Relaxed structures from a DFT study of these cases:
- an O vacancy with added H and F near the interface of amorphous HfO2 on amorphous InGaZn4O7
- an O vacancy near the interface of amorphous HfO2 on amorphous InGaZn4O7

They can include metastable forms and reference structures, such as a clean host or a free molecule. Learned potentials proposed many of the starting structures, and made any amorphous part.

A periodic cell (FGa11HHf40In11O156Zn44), relaxed in r2SCAN:
264
Lattice="11 0 0 0 11 0 0 0 26.5684" pbc="T T T"
O 4.393 8.608 0.133
O 10.977 7.103 0.51
O 3.003 6.458 0.583
O 9.737 9.473 0.802
In 1.474 2.52 0.851
O 6.771 8.928 0.89
Zn 0.148 10.797 1.011
Zn 7.356 7.076 1.076
O 6.191 5.521 1.227
O 1.905 9.98 1.238
Zn 5.93 1.78 1.387
Zn 2.88 8.353 1.441
O 1.322 4.496 1.453
In 7.994 10.475 1.535
O 5.186 10.971 1.47
Zn 4.447 5.974 1.934
O 10.857 1.563 1.972
Zn 3.332 0.044 2.108
O 7.822 1.435 2.172
Zn 10.19 7.897 2.161
O 5.326 3.245 2.441
O 2.615 1.822 2.463
Zn 5.54 9.116 2.499
O 8.87 4.122 2.616
Ga 9.291 2.362 2.72
Zn 6.883 4.333 2.652
O 8.43 7.247 2.733
O 4.229 7.774 2.842
Zn 1.48 5.182 3.216
O 7.045 9.96 3.539
O 3.474 5.392 3.562
O 0.104 6.522 3.616
Zn 0.97 1.822 3.707
In 3.738 3.188 3.724
O 10.243 9.182 3.878
O 3.977 10.554 3.963
In 9.02 5.694 4.086
Zn 5.772 0.183 4.415
O 1.699 3.514 4.399
Zn 8.19 8.668 4.395
O 9.934 1.887 4.457
O 2.18 8.378 4.525
O 7.052 4.879 4.561
Ga 3.59 7.02 4.594
Ga 0.397 7.967 4.749
Zn 10.097 10.952 4.684
O 5.049 2.036 4.997
O 1.256 0.306 5.088
Ga 2.732 10.042 5.162
Zn 6.38 3.354 5.473
O 8.257 7.202 5.631
O 5.026 7.397 5.716
O 10.019 4.963 5.841
Zn 1.012 4.673 5.86
Zn 9.539 3.055 6.077
O 2.353 6.096 6.099
Zn 6.504 6.137 6.066
O 8.862 10.454 6.095
O 5.965 10.802 6.42
Ga 1.179 1.357 6.641
O 0.096 7.981 6.57
O 7.756 2.424 6.734
Zn 4.678 1.333 6.77
O 5.355 4.485 6.843
O 0.421 2.994 6.919
Zn 5.278 8.947 6.861
O 3.23 9.522 6.912
Ga 7.635 0.512 6.969
Zn 3.69 5.298 7.306
In 9.437 6.577 7.305
Zn 10.143 9.612 7.304
O 2.849 1.169 7.421
Zn 1.962 7.708 7.471
O 0.154 0.284 7.755
O 7.582 5.602 7.965
In 6.616 3.673 8.41
O 5.233 2.047 8.507
Ga 2.614 10.534 8.517
O 3.441 6.865 8.584
Zn 0.63 3.962 8.668
O 6.116 8.379 8.664
O 9.32 8.442 8.685
O 7.627 0.283 8.793
O 2.591 4.171 8.831
O 10.69 5.653 8.756
O 1.552 9.065 8.963
Zn 3.31 2.397 9.18
Ga 0.202 1.043 9.46
Zn 4.271 8.376 9.502
Zn 5.716 0.573 9.661
In 6.721 6.523 9.663
O 4.132 10.318 9.734
In 7.681 9.396 9.85
O 1.992 0.841 9.875
O 10.701 2.735 9.88
O 5.374 4.953 10.115
In 10.851 8.971 10.164
In 3.325 5.589 10.267
O 7.373 3.067 10.44
O 10.054 10.983 10.37
Zn 8.268 1.305 10.55
Ga 10.249 5.983 10.489
O 8.428 6.102 10.879
O 4.049 2.167 11.016
O 0.506 7.197 11.119
O 6.848 10.953 11.192
O 3.66 7.574 11.296
Zn 5.585 3.344 11.354
O 6.504 7.912 11.355
O 9.076 8.928 11.454
In 3.274 0.12 11.611
Zn 8.312 4.312 11.644
Zn 10.717 2.807 11.81
O 10.457 4.775 11.911
Zn 1.982 8.155 12.097
O 2.715 4.924 12.185
O 1.497 10.032 12.152
Zn 9.589 10.611 12.308
O 9.257 1.544 12.439
Zn 2.926 2.919 12.467
Ga 5.045 8.039 12.451
Zn 8.066 7.74 12.578
Zn 0.985 5.551 12.822
O 4.602 9.745 13.047
O 1.099 2.754 13.127
Zn 6.432 10.638 13.066
O 5.008 3.764 13.243
H 9.604 5.912 13.167
O 3.522 1.157 13.442
O 8.137 3.961 13.512
Zn 3.908 5.403 13.695
O 9.305 6.639 13.756
O 1.497 7.226 13.764
O 6.653 1.416 13.881
O 5.265 6.858 13.851
Zn 0.965 10.563 13.919
Ga 8.37 2.178 13.967
O 9.996 9.804 14.033
O 7.25 8.979 14.111
Zn 10.732 8.004 14.216
Zn 6.503 4.509 14.304
Hf 4.777 2.101 14.727
F 10.811 4.697 14.803
Zn 3.891 10.054 14.926
Hf 0.776 2.664 15.084
O 2.01 9.498 15.221
O 9.697 2.209 15.328
O 0.993 0.768 15.425
O 3.002 2.996 15.394
O 3.043 5.67 15.41
O 7.148 5.826 15.591
Hf 6.15 7.625 15.641
Hf 8.544 9.711 15.639
Hf 2.201 7.489 15.825
O 5.788 3.46 15.882
Hf 9.271 5.743 15.851
O 4.838 0.472 15.968
O 0.208 7.121 16.043
O 4.223 8.313 16.034
O 8.667 7.716 16.179
O 7.829 0.561 16.264
O 10.33 9.614 16.583
O 8.462 4.078 16.666
O 6.697 9.308 16.712
O 1.044 3.573 16.904
Hf 2.966 4.36 16.973
Hf 1.155 10.489 17.072
Hf 8.822 2.113 17.323
O 5.4 6.555 17.265
Hf 6.468 4.713 17.419
Hf 6.087 0.06 17.491
O 2.155 8.707 17.608
O 9.857 5.928 17.815
Hf 10.36 7.91 17.82
O 10.439 0.889 17.932
O 2.694 6.213 17.933
O 2.128 0.937 18.015
O 4.634 4.046 18.15
Hf 4.096 7.823 18.272
Hf 0.858 2.336 18.589
O 7.409 3.2 18.644
O 4.771 9.847 18.559
O 7.771 0.597 18.751
O 9.973 3.141 18.787
O 8.703 8.728 18.766
O 7.38 5.922 18.89
O 0.157 9.614 18.894
O 5.234 1.46 19.077
O 2.264 3.832 19.094
Hf 8.996 4.837 19.376
O 0.508 7.166 19.456
Hf 9.434 10.591 19.631
O 5.567 7.605 19.742
Hf 4.159 3.174 19.956
Hf 1.786 5.672 20.037
Hf 7.615 7.736 20.159
O 2.972 7.571 20.278
Hf 4.402 10.909 20.277
Hf 7.178 1.98 20.424
O 2.454 10.345 20.394
Hf 1.151 8.824 20.477
O 0.839 2.006 20.562
O 10.882 4.732 20.646
O 9.084 1.271 20.782
O 9.007 6.484 20.782
O 5.814 3.469 20.951
O 3.532 4.955 21.011
O 6.251 0.29 21.14
O 3.466 1.587 21.086
O 8.392 3.796 21.1
O 8.512 9.52 21.144
O 10.964 10.438 21.181
Hf 10.227 2.775 21.528
Hf 4.723 7.467 21.605
O 4.639 9.509 21.802
Hf 1.711 0.649 21.866
O 1.446 6.055 22.145
O 10.93 8.037 22.105
O 6.726 8.07 22.078
Hf 10.21 5.941 22.363
O 5.704 5.894 22.531
O 7.302 2.199 22.69
Hf 6.776 4.142 22.737
Hf 6.457 10.108 22.767
O 10.954 1.306 22.884
O 1.825 9.684 22.924
Hf 9.828 9.863 22.862
O 1.872 3.394 23.031
Hf 3.157 4.8 23.056
O 10.341 3.99 23.165
O 8.299 5.628 23.228
O 3.537 7.255 23.247
Hf 1.506 7.707 23.5
O 8.231 10.896 23.498
O 4.711 3.535 23.57
O 2.4 1.014 23.777
O 8.785 8.329 23.802
Hf 7.101 7.09 24.046
O 5.656 0.462 24.139
O 10.928 6.69 24.442
Hf 0.64 2.499 24.461
O 5.908 8.801 24.454
Hf 7.668 1.559 24.644
O 10.875 9.604 24.646
Hf 4.117 1.958 24.774
O 7.362 3.754 24.791
O 2.46 5.725 24.775
Zn 9.265 4.122 24.919
O 9.525 2.081 24.957
Hf 1.921 10.442 25.05
O 5.602 6.103 25.168
O 2.197 8.417 25.267
Hf 3.953 7.193 25.413
Hf 9.847 8.085 25.631
O 2.538 2.894 25.656
O 0.069 4.062 25.738
O 3.699 0.086 25.76
O 8.194 6.959 25.85
O 0.823 0.906 25.98
O 5.488 2.498 26.139
Zn 6.045 4.419 26.144
Hf 5.546 10.161 26.061
O 7.316 0.26 26.204
Hf 1.159 5.653 26.389

A periodic cell (FGa11HHf40In11O156Zn44), relaxed in r2SCAN:
264
Lattice="11 0 0 0 11 0 0 0 26.5684" pbc="T T T"
O 4.415 8.598 0.115
O 2.983 6.432 0.634
O 10.963 7.103 0.555
In 1.474 2.513 0.875
O 6.776 8.937 0.914
O 9.715 9.471 0.866
Zn 0.122 10.791 1.047
Zn 7.344 7.077 1.101
O 1.902 9.975 1.194
O 6.169 5.53 1.293
Zn 2.875 8.35 1.431
Zn 5.887 1.77 1.469
O 1.287 4.476 1.471
O 5.177 10.95 1.513
In 7.987 10.47 1.622
O 10.839 1.552 2.009
Zn 4.421 5.957 1.983
Zn 3.314 0.025 2.109
Zn 10.151 7.89 2.189
O 7.773 1.416 2.303
O 2.608 1.807 2.479
O 5.338 3.246 2.547
Zn 5.528 9.084 2.514
O 8.877 4.101 2.623
Zn 6.899 4.327 2.674
Ga 9.274 2.34 2.765
O 8.402 7.228 2.761
O 4.198 7.765 2.839
Zn 1.431 5.15 3.233
O 3.419 5.376 3.587
O 0.075 6.488 3.629
O 7.016 9.92 3.575
Zn 0.952 1.797 3.724
In 3.701 3.182 3.755
O 10.234 9.148 3.888
O 3.939 10.523 3.964
In 9.017 5.671 4.091
Zn 5.735 0.2 4.359
O 1.672 3.491 4.417
O 9.919 1.844 4.497
O 2.149 8.327 4.511
Zn 8.183 8.669 4.47
O 7.07 4.826 4.59
Ga 3.556 6.991 4.595
Zn 10.099 10.909 4.71
Ga 0.371 7.926 4.76
O 4.992 2.008 5.011
O 1.222 0.251 5.074
Ga 2.698 9.99 5.153
Zn 6.348 3.303 5.438
O 8.247 7.151 5.64
O 5.026 7.336 5.641
O 10.025 4.911 5.829
Zn 1.016 4.64 5.902
Zn 6.49 6.09 6.046
Zn 9.519 3.023 6.097
O 8.843 10.319 6.076
O 2.352 6.064 6.195
O 5.944 10.794 6.354
Ga 1.136 1.292 6.636
O 0.075 7.906 6.572
O 7.726 2.343 6.706
Zn 5.321 8.931 6.673
Zn 4.627 1.268 6.761
O 5.308 4.447 6.834
Ga 7.63 0.429 6.906
O 0.416 2.942 6.916
O 3.223 9.423 6.876
In 9.443 6.509 7.278
Zn 10.14 9.514 7.343
O 2.806 1.063 7.386
Zn 3.665 5.247 7.422
Zn 1.972 7.638 7.524
O 0.06 0.234 7.712
O 7.631 5.424 7.903
In 6.551 3.553 8.341
O 6.31 8.279 8.258
O 5.153 1.952 8.525
Ga 2.626 10.419 8.474
O 7.628 0.183 8.731
Zn 0.619 3.846 8.687
O 10.681 5.543 8.707
O 3.475 6.845 8.757
O 9.374 8.338 8.753
O 2.57 4.114 8.871
O 1.466 9.021 8.917
Zn 3.263 2.32 9.205
Zn 4.588 8.326 9.338
Ga 0.195 0.899 9.435
In 6.661 6.41 9.453
Zn 5.741 0.464 9.603
O 4.162 10.21 9.62
O 1.998 0.752 9.829
O 10.619 2.58 9.805
In 7.675 9.276 9.776
O 5.321 4.86 10.048
O 7.267 2.957 10.341
In 10.875 8.911 10.285
Zn 8.261 1.243 10.405
In 3.267 5.492 10.401
Ga 10.204 5.909 10.405
O 10.041 10.874 10.4
O 6.103 8.003 10.746
O 8.353 6.094 10.804
O 3.936 2.124 11.109
O 0.46 7.069 11.129
O 6.888 10.937 11.149
Zn 5.484 3.318 11.331
Zn 8.348 4.179 11.288
In 3.328 0.01 11.538
O 8.931 8.822 11.525
Zn 10.71 2.615 11.737
O 10.315 4.55 11.745
O 3.675 7.024 11.879
O 1.539 9.918 12.034
O 2.245 4.668 12.13
Zn 2.119 8.108 12.088
O 9.063 1.553 12.328
Ga 5.176 7.969 12.348
Zn 9.343 10.578 12.273
Zn 2.613 2.694 12.444
Zn 8.224 7.316 12.485
O 4.704 9.719 12.662
Zn 0.597 5.706 12.771
Zn 6.391 10.776 13.022
O 0.889 1.912 13.06
O 5.091 3.966 13.197
O 8.097 4.108 13.336
H 8.91 4.646 13.434
O 6.422 7.056 13.378
O 3.674 0.902 13.531
Zn 3.399 5.012 13.713
O 1.426 7.265 13.693
O 9.529 6.591 13.79
Zn 1.011 10.893 13.766
O 6.588 1.652 13.898
Ga 8.328 2.248 13.873
Zn 6.396 5.125 13.909
O 10.097 9.991 13.976
Zn 10.721 8.122 14.192
O 7.12 9.526 14.398
O 2.807 3.169 14.46
Zn 3.973 10.223 14.614
Hf 4.743 2.237 14.689
F 10.819 4.608 14.909
Hf 0.887 2.737 15.043
O 4.356 8.245 14.958
O 2.045 9.726 15.047
O 9.641 2.15 15.17
O 3.046 5.775 15.464
O 7.128 5.92 15.545
Hf 2.37 7.684 15.501
Hf 6.29 7.841 15.505
Hf 8.76 9.959 15.549
O 1.017 0.938 15.659
Hf 9.218 5.92 15.742
O 4.833 0.704 16.04
O 5.025 3.784 16.044
O 0.359 7.355 16.026
O 8.558 7.987 16.064
O 7.81 0.494 16.444
O 8.378 4.13 16.388
O 10.469 9.761 16.618
O 1.651 3.443 16.824
Hf 1.39 10.478 17.034
Hf 8.876 2.239 17.15
Hf 3.318 4.634 17.14
O 5.317 6.606 17.053
O 6.02 9.124 17.062
O 2.646 8.748 17.321
Hf 6.538 4.75 17.366
Hf 5.958 0.09 17.635
O 9.841 6.097 17.645
Hf 10.505 8.005 17.795
O 2.091 0.914 18.166
O 10.246 1.016 18.166
O 7.283 2.854 18.243
O 10.189 3.494 18.239
Hf 4.403 7.957 18.232
O 2.977 6.255 18.328
O 4.854 4.263 18.492
Hf 0.909 2.421 18.614
O 7.487 5.81 18.805
O 8.865 8.685 18.847
O 0.418 9.639 18.82
O 4.654 9.981 18.853
O 7.539 0.225 18.969
O 5.179 1.525 19.213
O 2.321 3.871 19.238
Hf 9.313 5.021 19.339
O 0.575 7.188 19.417
Hf 9.46 10.63 19.562
O 5.629 7.558 19.814
Hf 4.214 3.267 20.111
Hf 1.879 5.741 20.141
Hf 7.183 1.948 20.245
Hf 7.674 7.8 20.257
Hf 4.391 0.016 20.526
O 8.52 3.619 20.523
Hf 1.185 8.877 20.546
O 0.602 2.072 20.592
O 2.881 7.63 20.643
O 2.448 10.436 20.616
O 10.913 4.836 20.684
O 8.987 1.147 20.778
O 8.969 6.483 20.905
O 5.922 3.391 21.12
O 3.385 1.719 21.2
O 3.608 5.018 21.199
O 8.418 9.537 21.233
O 10.912 10.42 21.15
O 6.203 0.536 21.414
Hf 9.941 2.704 21.686
Hf 4.739 7.42 21.696
Hf 1.617 0.811 21.908
O 4.742 9.492 21.875
O 6.752 8.032 22.148
O 10.988 7.996 22.107
O 1.453 5.949 22.307
Hf 10.223 5.953 22.48
O 5.811 5.89 22.613
O 7.926 2.514 22.743
Hf 6.595 10.083 22.749
Hf 9.916 9.861 22.896
O 10.834 1.198 22.987
O 1.784 3.208 22.959
Hf 6.594 4.065 22.968
O 1.696 9.687 23.021
Hf 2.983 4.658 23.149
O 10.352 3.991 23.203
O 8.311 5.494 23.402
O 3.623 7.303 23.382
Hf 1.579 7.692 23.514
O 4.668 3.49 23.634
O 8.315 10.894 23.563
O 2.356 0.972 23.846
O 8.874 8.251 23.775
Hf 7.134 7.079 24.079
O 5.769 0.583 24.205
Hf 0.576 2.465 24.539
O 10.972 6.707 24.484
O 6.09 8.884 24.497
Hf 7.785 1.507 24.708
O 2.466 5.676 24.828
O 10.811 9.669 24.766
Hf 4.094 1.884 24.862
Zn 9.18 4.155 24.91
O 7.232 3.599 24.976
O 9.573 2.106 25.14
Hf 1.883 10.402 25.112
O 5.635 6.09 25.223
O 2.157 8.365 25.326
Hf 3.952 7.127 25.484
O 2.449 2.915 25.616
O 0.023 4.106 25.738
Hf 9.862 8.089 25.669
O 3.725 0.027 25.755
O 8.203 6.983 25.895
O 0.827 0.902 26.055
Hf 5.599 10.159 26.081
O 7.336 0.329 26.315
Zn 5.95 4.382 26.271
O 5.198 2.555 26.35
Hf 1.122 5.648 26.414

A periodic cell (FGa11HHf40In11O156Zn44, charge +2), relaxed in r2SCAN:
264
Lattice="11 0 0 0 11 0 0 0 26.5684" pbc="T T T"
O 4.389 8.588 0.107
O 10.932 7.112 0.554
O 2.939 6.452 0.653
In 1.478 2.516 0.845
O 6.749 8.954 0.931
O 9.703 9.487 0.889
Zn 7.321 7.098 1.119
Zn 0.121 10.796 1.061
O 6.16 5.537 1.316
O 1.876 9.975 1.322
Zn 2.856 8.358 1.429
Zn 5.871 1.781 1.465
O 1.265 4.471 1.482
O 5.159 10.962 1.518
In 7.965 10.499 1.591
O 10.85 1.57 2.025
Zn 4.408 5.993 1.978
Zn 3.307 0.045 2.134
Zn 10.149 7.915 2.191
O 7.786 1.439 2.276
O 2.611 1.843 2.477
Zn 5.515 9.135 2.518
O 5.374 3.237 2.599
O 8.881 4.119 2.664
Zn 6.906 4.352 2.699
Ga 9.281 2.355 2.761
O 8.403 7.244 2.791
O 4.207 7.794 2.864
Zn 1.452 5.164 3.234
O 3.433 5.405 3.612
O 7.02 9.952 3.595
Zn 0.963 1.825 3.722
O 0.091 6.499 3.667
In 3.714 3.192 3.759
O 10.233 9.162 3.927
O 3.944 10.57 4.005
In 9.031 5.689 4.117
Zn 5.742 0.193 4.427
Zn 8.174 8.657 4.429
O 9.922 1.871 4.508
O 1.696 3.503 4.451
O 7.08 4.862 4.627
Ga 3.587 7.043 4.593
O 2.162 8.355 4.569
Zn 10.099 10.936 4.707
Ga 0.381 7.945 4.789
O 1.234 0.292 5.11
O 5.011 2.037 5.056
Ga 2.703 10.028 5.182
Zn 6.354 3.342 5.477
O 8.249 7.189 5.678
O 5.007 7.366 5.731
Zn 1.016 4.657 5.919
O 10.023 4.937 5.869
Zn 9.528 3.042 6.103
Zn 6.501 6.131 6.071
O 8.873 10.418 6.121
O 2.329 6.082 6.221
O 5.952 10.807 6.432
O 0.08 7.947 6.608
Ga 1.164 1.324 6.67
Zn 4.659 1.314 6.805
O 7.735 2.408 6.76
Zn 5.269 8.937 6.846
Ga 7.638 0.489 6.948
O 5.355 4.478 6.886
O 3.214 9.472 6.915
O 0.417 2.96 6.955
In 9.45 6.548 7.308
O 2.84 1.118 7.421
Zn 3.715 5.322 7.366
Zn 10.14 9.568 7.353
Zn 2.004 7.681 7.539
O 0.146 0.24 7.779
O 7.618 5.525 7.994
In 6.587 3.643 8.442
O 6.212 8.348 8.493
Ga 2.633 10.463 8.511
O 5.212 2.021 8.561
Zn 0.631 3.882 8.721
O 10.658 5.562 8.739
O 3.544 6.876 8.7
O 7.667 0.25 8.76
O 9.355 8.388 8.759
O 2.586 4.141 8.88
O 1.52 9.031 8.981
Zn 3.307 2.369 9.233
Ga 0.226 0.961 9.489
Zn 5.76 0.497 9.602
In 6.698 6.493 9.591
Zn 4.513 8.332 9.69
O 4.174 10.266 9.653
In 7.69 9.353 9.835
O 2.03 0.819 9.854
O 10.644 2.634 9.878
O 5.4 4.88 10.079
In 3.37 5.54 10.321
In 10.874 8.939 10.271
Ga 10.202 5.917 10.444
O 10.052 10.93 10.415
Zn 8.283 1.303 10.491
O 7.373 3.056 10.463
O 8.381 6.059 10.903
O 4.004 2.159 11.128
O 0.478 7.096 11.114
O 6.336 8.005 11.053
O 6.915 10.974 11.122
Zn 5.572 3.315 11.426
O 3.753 7.388 11.479
O 9.017 8.854 11.524
In 3.334 0.079 11.556
Zn 8.364 4.226 11.671
Zn 10.632 2.668 11.829
O 10.425 4.647 11.82
Zn 2.094 8.187 12.026
O 1.528 9.996 11.997
O 2.573 4.748 12.089
Zn 9.489 10.593 12.302
Zn 2.651 2.735 12.44
Zn 8.001 7.475 12.393
O 9.074 1.508 12.502
Ga 5.12 8.006 12.634
O 4.713 9.818 12.624
Zn 0.956 5.648 12.655
O 0.921 1.991 13.034
Zn 6.409 10.762 12.974
H 9.751 5.929 13.125
O 5.172 4.001 13.252
O 6.439 6.951 13.488
O 3.525 0.921 13.579
O 8.229 3.972 13.61
O 1.548 7.265 13.633
O 6.367 1.632 13.653
Zn 3.553 5.008 13.837
O 9.419 6.526 13.826
Zn 1.139 10.916 13.754
O 10.222 9.814 13.928
Ga 8.115 2.129 14.001
Zn 6.536 5.021 14.054
Zn 10.79 7.946 14.251
O 7.151 9.513 14.316
O 2.882 3.24 14.412
F 0.296 4.764 14.446
O 4.466 8.171 14.646
Zn 4.054 10.242 14.601
Hf 4.709 2.26 14.685
O 2.15 9.749 15.027
Hf 0.981 2.715 15.064
Hf 9.242 4.911 15.443
Hf 2.531 7.724 15.445
Hf 8.839 10.049 15.364
O 8.443 1.036 15.493
O 3.077 5.781 15.521
O 0.884 0.853 15.583
Hf 6.499 7.761 15.559
O 10.111 3.056 15.736
O 7.304 5.824 15.661
O 4.915 0.668 15.994
O 4.977 3.748 16.112
O 0.572 7.602 16.057
O 8.462 8.171 16.133
O 7.844 3.61 16.238
O 10.311 9.781 16.658
O 1.784 3.346 16.838
O 5.359 6.573 17.013
O 5.858 9.106 16.986
Hf 1.311 10.346 16.966
O 9.716 5.801 17.148
Hf 3.344 4.639 17.192
O 2.833 8.758 17.233
Hf 8.843 2.142 17.332
Hf 6.563 4.725 17.454
Hf 10.183 7.817 17.507
Hf 5.77 0.041 17.683
O 7.76 0.3 18.082
O 2.126 0.752 18.068
O 10.421 0.897 18.125
Hf 4.432 7.905 18.207
O 10.17 3.406 18.397
O 2.985 6.264 18.394
Hf 0.957 2.297 18.528
O 7.371 2.981 18.502
O 4.874 4.283 18.558
O 0.405 9.285 18.694
O 7.633 5.896 18.807
O 8.787 8.638 18.859
O 4.686 9.912 18.958
O 5.219 1.5 19.228
O 2.312 3.845 19.222
O 0.164 6.668 19.179
Hf 9.499 5.125 19.292
Hf 9.462 10.55 19.415
O 5.587 7.469 19.839
Hf 4.148 3.29 20.148
Hf 1.779 5.681 20.132
Hf 7.657 7.702 20.26
Hf 7.168 2.154 20.419
O 8.968 1.23 20.46
O 0.68 2.008 20.514
Hf 1.137 8.883 20.489
Hf 4.392 0.008 20.582
O 8.558 3.805 20.648
O 2.417 10.398 20.608
O 2.704 7.57 20.688
O 10.932 4.664 20.799
O 8.984 6.466 20.98
O 10.84 10.405 21.007
O 3.394 1.696 21.22
O 5.837 3.499 21.173
O 3.517 4.975 21.238
O 8.35 9.568 21.176
O 6.271 0.471 21.313
Hf 10.037 2.753 21.534
Hf 4.7 7.396 21.707
Hf 1.601 0.793 21.904
O 4.716 9.479 21.896
O 10.968 7.976 22.035
O 6.726 8.005 22.14
O 1.379 5.903 22.348
Hf 10.171 5.885 22.532
O 7.762 2.459 22.637
O 5.764 5.909 22.642
Hf 6.637 10.033 22.685
Hf 9.929 9.85 22.842
O 10.789 1.161 22.907
O 1.685 3.143 22.895
Hf 6.549 4.095 23.028
O 1.544 9.722 22.983
O 10.266 3.905 23.214
Hf 2.877 4.597 23.176
O 3.571 7.315 23.381
O 8.265 5.47 23.494
Hf 1.536 7.685 23.467
O 8.312 10.876 23.519
O 4.604 3.5 23.655
O 8.859 8.251 23.745
O 2.355 0.954 23.827
Hf 7.108 7.099 24.104
O 5.724 0.603 24.185
Hf 0.485 2.445 24.509
O 10.939 6.72 24.477
O 6.086 8.902 24.485
Hf 7.733 1.466 24.648
O 2.42 5.674 24.845
O 10.755 9.703 24.762
Hf 4.069 1.875 24.868
Zn 9.122 4.116 24.943
O 7.178 3.541 24.986
O 9.522 2.068 25.116
Hf 1.833 10.412 25.07
O 5.602 6.092 25.243
O 2.122 8.389 25.284
O 2.379 2.932 25.547
Hf 3.901 7.121 25.475
O 10.966 4.099 25.74
Hf 9.843 8.112 25.656
O 3.676 0.021 25.771
O 8.169 7.043 25.913
O 0.803 0.896 26.061
Hf 5.556 10.157 26.063
O 7.288 0.334 26.286
Zn 5.899 4.383 26.283
O 5.101 2.585 26.395
Hf 1.074 5.639 26.421
